Relaxed surfaces of Zn2Mo3O8 (P63mc)

Miller indices refer to the conventional cell with roughly a = 5.8 Å, c = 9.9 Å. A slab's termination, or an adsorbate's site, needn't be the most stable one. Unless it was free, the lattice is the bulk crystal's, which may come from another functional.

A (0001) slab (12 Mo, 32 O and 8 Zn atoms), relaxed in r2SCAN with the first 26 atoms held:
52
Lattice="5.7616 0 0 -2.8808 4.9897 0 0 0 33.7671" pbc="T T F"
Zn 0 3.326 12.254
O 0 1.662 13.415
O -1.441 4.159 13.415
O 1.441 4.159 13.415
O 2.881 1.663 13.527
Mo 1.256 0.725 14.576
Mo 4.506 0.725 14.576
Mo 2.881 3.54 14.576
O 2.881 0.116 15.718
O 1.541 2.437 15.718
O 4.221 2.437 15.718
O 0 0 15.986
Zn 0 3.326 16.549
Zn 2.881 1.663 17.218
O 1.439 0.831 18.379
O 4.322 0.831 18.379
O 2.881 3.328 18.379
O 0 3.326 18.491
Mo 0 1.45 19.54
Mo -1.625 4.265 19.54
Mo 1.625 4.265 19.54
O -1.34 2.553 20.682
O 1.34 2.553 20.682
O 0 4.874 20.682
O 0 0 20.949
Zn 2.881 1.663 21.513
Zn 2.881 1.663 7.797
O 1.362 0.786 8.334
O 4.4 0.786 8.334
O 2.881 3.418 8.334
O 0 3.326 8.65
Mo 0 1.466 9.6
Mo -1.611 4.257 9.6
Mo 1.611 4.257 9.6
O -1.369 2.536 10.72
O 1.369 2.536 10.72
O 0 4.907 10.72
O 0 0 11.003
Zn 2.881 1.663 11.62
Zn 0 3.326 22.224
O 0 1.644 23.332
O -1.457 4.168 23.332
O 1.457 4.168 23.332
O 2.881 1.663 23.445
Mo 1.269 0.733 24.517
Mo 4.492 0.733 24.517
Mo 2.881 3.524 24.517
O 2.881 0.111 25.567
O 1.537 2.439 25.567
O 4.225 2.439 25.567
O 0 0 25.935
Zn 0 3.326 26.114

A (10-10) slab (18 Mo, 48 O and 12 Zn atoms), relaxed in r2SCAN:
78
Lattice="5.7616 0 0 0 9.9278 0 0 0 29.5492" pbc="T T F"
O 0 3.819 7.171
O 2.881 3.641 7.378
Zn 2.881 5.467 7.706
O 1.432 6.692 7.8
O 4.33 6.692 7.8
Mo 1.181 2.667 8.191
Mo 4.581 2.667 8.191
O 0 1.178 8.745
Mo 0 7.208 8.683
O 2.881 1.455 8.873
Zn 2.881 9.534 9.331
O 1.492 3.588 9.81
O 4.27 3.588 9.81
O 1.336 8.573 9.853
O 4.426 8.573 9.853
Zn 0 0.099 10.526
O 2.881 6.297 10.574
O 0 6.394 10.556
Zn 0 4.486 10.727
Mo 2.881 2.461 10.838
O 1.437 1.272 11.423
O 4.324 1.272 11.423
Mo 1.638 7.421 11.537
Mo 4.124 7.421 11.537
O 0 8.531 12.17
O 2.881 3.828 12.311
O 2.881 8.816 12.301
O 0 3.557 12.417
Mo 1.624 2.406 13.012
Mo 4.138 2.406 13.012
O 1.443 6.22 13.085
O 4.319 6.22 13.085
Mo 2.881 7.375 13.719
O 2.881 1.237 13.935
O 0 1.358 13.946
Zn 0 5.069 13.945
Zn 0 9.339 13.935
O 1.341 3.546 14.709
O 4.42 3.546 14.709
O 1.539 8.51 14.84
O 4.222 8.51 14.84
Zn 2.881 0.106 15.604
Zn 2.881 4.375 15.614
O 0 6.201 15.614
O 2.881 6.322 15.603
Mo 0 2.411 15.83
O 1.438 1.256 16.464
O 4.324 1.256 16.464
Mo 1.257 7.37 16.537
Mo 4.505 7.37 16.537
O 2.881 8.521 17.133
O 0 3.852 17.248
O 0 8.791 17.239
O 2.881 3.567 17.379
Mo 1.243 2.457 18.012
Mo 4.519 2.457 18.012
O 1.443 6.236 18.126
O 4.318 6.236 18.126
Mo 0 7.425 18.711
Zn 2.881 9.45 18.822
O 0 1.333 18.976
O 2.881 1.43 18.993
Zn 2.881 5.063 19.023
O 1.545 3.609 19.696
O 4.217 3.609 19.696
O 1.389 8.552 19.739
O 4.373 8.552 19.739
Zn 0 4.571 20.218
O 0 6.418 20.676
O 2.881 6.142 20.804
Mo 2.881 2.244 20.866
Mo 1.7 7.631 21.359
Mo 4.062 7.631 21.359
O 1.449 1.728 21.749
O 4.313 1.728 21.749
Zn 0 0.503 21.843
O 0 8.604 22.171
O 2.881 8.783 22.378

A (10-13) slab (30 Mo, 80 O and 20 Zn atoms), relaxed in r2SCAN with the first 53 atoms held:
130
Lattice="5.7616 0 0 2.8808 17.9621 0 0 0 30.0515" pbc="T T F"
Mo 2.881 3.908 12.512
Mo 2.881 12.552 12.736
O 5.762 10.345 12.806
O 5.762 14.487 12.822
O 1.541 5.458 12.854
O 4.221 5.458 12.854
O 2.881 10.408 12.899
O 2.881 14.539 13.109
Zn 5.762 16.606 13.217
O 2.881 0.672 13.264
O 5.762 0.734 13.359
Mo 1.625 2.095 13.714
Mo 4.136 2.095 13.714
Zn 2.881 6.932 13.676
Zn 5.762 5.176 14.038
O 1.439 8.267 14.184
O 4.322 8.267 14.184
O 5.762 3.234 14.329
Mo 4.506 10.206 14.292
Mo 7.017 10.206 14.292
O 4.221 12.263 14.297
O 7.302 12.263 14.297
O 2.881 3.478 14.488
Zn 5.762 13.464 14.498
O 4.32 16.554 14.644
O 7.203 16.554 14.644
Mo 2.881 17.712 15.27
Mo 5.762 8.393 15.494
O 1.34 1.3 15.612
O 4.422 1.3 15.612
O 2.881 6.186 15.564
O 2.881 10.329 15.58
O 5.762 6.249 15.657
O 5.762 10.38 15.867
Zn 2.881 12.448 15.974
O 2.881 14.476 16.022
O 5.762 14.537 16.116
Zn 5.762 2.773 16.434
Mo 4.136 15.899 16.472
Mo 7.387 15.899 16.472
Zn 2.881 1.018 16.796
O 1.441 4.109 16.941
O 4.32 4.109 16.941
Mo 1.625 6.047 17.05
Mo 4.136 6.047 17.05
O 1.34 8.105 17.055
O 4.422 8.105 17.055
O 5.762 17.038 17.087
O 2.881 17.282 17.246
Zn 2.881 9.306 17.256
O 4.322 12.396 17.402
O 7.201 12.396 17.402
Mo 5.762 13.553 18.028
O 2.881 0.8 7.355
O 4.396 16.635 8.546
O 7.127 16.635 8.546
Zn 2.881 15.59 8.639
Mo 1.678 0.701 8.825
Mo 4.084 0.701 8.825
O 1.382 2.58 8.903
O 4.38 2.58 8.903
O 1.417 7.073 9.225
O 4.345 7.073 9.225
Zn 2.881 3.661 9.265
Mo 5.762 8.267 9.909
O 5.762 0.572 10.014
O 2.881 14.375 10.02
Mo 5.762 16.676 9.955
O 4.483 9.706 10.145
O 7.04 9.706 10.145
O 5.762 14.609 10.203
O 2.881 0.705 10.42
Zn 5.762 2.927 10.369
O 5.762 4.91 10.458
O 2.881 4.95 10.609
Mo 1.257 6.333 10.945
Mo 4.505 6.333 10.945
Zn 5.762 11.043 10.922
Zn 2.881 9.397 11.125
O 4.333 12.42 11.421
O 7.191 12.42 11.421
Mo 4.159 14.344 11.528
Mo 7.365 14.344 11.528
O 4.405 16.416 11.494
O 7.118 16.416 11.494
O 2.881 7.439 11.64
Zn 2.881 17.637 11.735
O 5.762 7.716 11.788
O 1.433 2.747 11.885
O 4.328 2.747 11.885
Mo 2.881 4.234 18.23
O 5.762 6.182 18.316
O 2.881 2.099 18.424
O 5.762 2.053 18.359
O 4.419 15.117 18.408
O 7.105 15.117 18.408
O 2.881 6.209 18.635
Zn 5.762 8.341 18.643
O 5.762 10.334 18.8
O 2.881 10.368 18.896
Zn 5.762 16.564 19.044
Mo 4.485 11.767 19.244
Mo 7.038 11.767 19.244
Zn 2.881 14.806 19.705
O 4.382 17.866 19.69
O 7.141 17.866 19.69
Mo 1.269 1.891 19.844
Mo 4.492 1.891 19.844
O 1.506 3.988 19.818
O 4.256 3.988 19.818
O 2.881 12.862 19.78
Zn 5.762 5.203 19.983
O 5.762 13.153 20.016
O 1.443 8.136 20.118
O 4.318 8.136 20.118
Mo 2.881 9.421 20.809
Mo 2.881 17.89 20.828
O 2.881 2.148 21.094
O 4.245 10.815 21.11
O 7.279 10.815 21.11
O 2.881 16.056 21.152
Zn 2.881 4.152 21.265
O 5.762 1.889 21.449
O 5.762 6.258 21.586
O 2.881 6.001 21.903
Mo 1.584 7.531 21.867
Mo 4.177 7.531 21.867
Zn 5.762 10.331 22.065
O 5.762 8.517 22.702
O 2.881 8.817 22.784

A (10-12) slab (24 Mo, 64 O and 16 Zn atoms), relaxed in r2SCAN with the first 38 atoms held:
104
Lattice="5.7616 0 0 0 14.0766 0 0 0 28.7354" pbc="T T F"
O 1.541 0.708 11.895
O 4.221 0.708 11.895
Zn 2.881 9.435 12.331
Mo 1.256 12.766 12.293
Mo 4.506 12.766 12.293
O 1.439 10.843 12.567
O 4.322 10.843 12.567
Zn 0 7.784 13.03
O 2.881 3.216 13.153
O 0 3.294 13.234
Mo 1.625 4.699 13.316
Mo 4.136 4.699 13.316
Zn 2.881 1.217 13.504
O 2.881 13.139 13.532
O 0 5.936 13.696
O 2.881 6.207 13.804
Mo 0 11.224 13.827
O 0 13.246 13.804
O 2.881 9.073 14.328
O 0 9.154 14.407
O 1.439 1.446 14.914
O 4.322 1.446 14.914
Mo 0 2.704 15.301
O 1.34 4.291 15.333
O 4.422 4.291 15.333
O 1.34 11.247 15.415
O 4.422 11.247 15.415
Zn 2.881 12.464 15.377
Mo 1.625 9.228 15.813
Mo 4.136 9.228 15.813
Zn 0 5.897 15.85
O 1.441 7.306 16.086
O 4.32 7.306 16.086
Zn 2.881 4.247 16.55
O 0 13.755 16.673
Mo 1.256 1.162 16.835
Mo 4.506 1.162 16.835
O 2.881 13.834 16.753
O 2.881 2.123 7.343
O 1.418 8.735 7.98
O 4.344 8.735 7.98
Mo 0 10.051 8.42
O 1.273 11.477 8.361
O 4.488 11.477 8.361
O 1.386 4.208 8.483
O 4.375 4.208 8.483
Zn 2.881 5.326 8.663
Mo 1.674 2.338 8.802
Mo 4.088 2.338 8.802
Zn 0 13.003 8.855
O 1.439 0.335 9.012
O 4.323 0.335 9.012
Zn 2.881 11.341 9.376
O 0 6.803 9.584
O 2.881 6.888 9.713
Mo 1.253 8.289 9.792
Mo 4.508 8.289 9.792
Zn 0 4.796 9.861
O 0 2.562 10.012
Mo 2.881 0.649 10.27
O 2.881 9.518 10.253
O 2.881 2.686 10.352
O 0 9.826 10.351
O 0 12.622 10.83
O 2.881 12.679 10.888
O 1.437 4.996 11.401
O 4.325 4.996 11.401
Zn 0 1.92 11.826
Mo 2.881 6.264 11.798
O 1.548 7.82 11.847
O 4.214 7.82 11.847
Zn 0 11.757 16.934
O 0 9.612 17.034
O 2.881 2.395 17.206
O 0 2.671 17.327
Mo 2.881 7.686 17.327
O 2.881 9.702 17.335
O 0 5.578 17.888
O 2.881 5.627 17.938
O 1.445 11.933 18.394
O 4.316 11.933 18.394
Mo 2.881 13.276 18.839
O 1.533 0.748 18.918
O 4.229 0.748 18.918
O 1.503 7.769 18.934
O 4.258 7.769 18.934
Zn 0 8.999 18.871
Zn 2.881 2.353 19.223
Mo 1.271 5.714 19.376
Mo 4.49 5.714 19.376
O 1.506 3.733 19.62
O 4.256 3.733 19.62
O 0 10.393 20.198
Mo 1.569 11.71 20.246
Mo 4.193 11.71 20.246
Zn 0 0.74 20.252
Zn 2.881 8.258 20.302
O 2.881 6.228 20.538
O 2.881 10.208 20.586
Mo 0 3.991 20.734
O 0 12.859 20.784
O 0 6.034 20.948
O 2.881 13.148 20.873
O 0 2.238 21.406
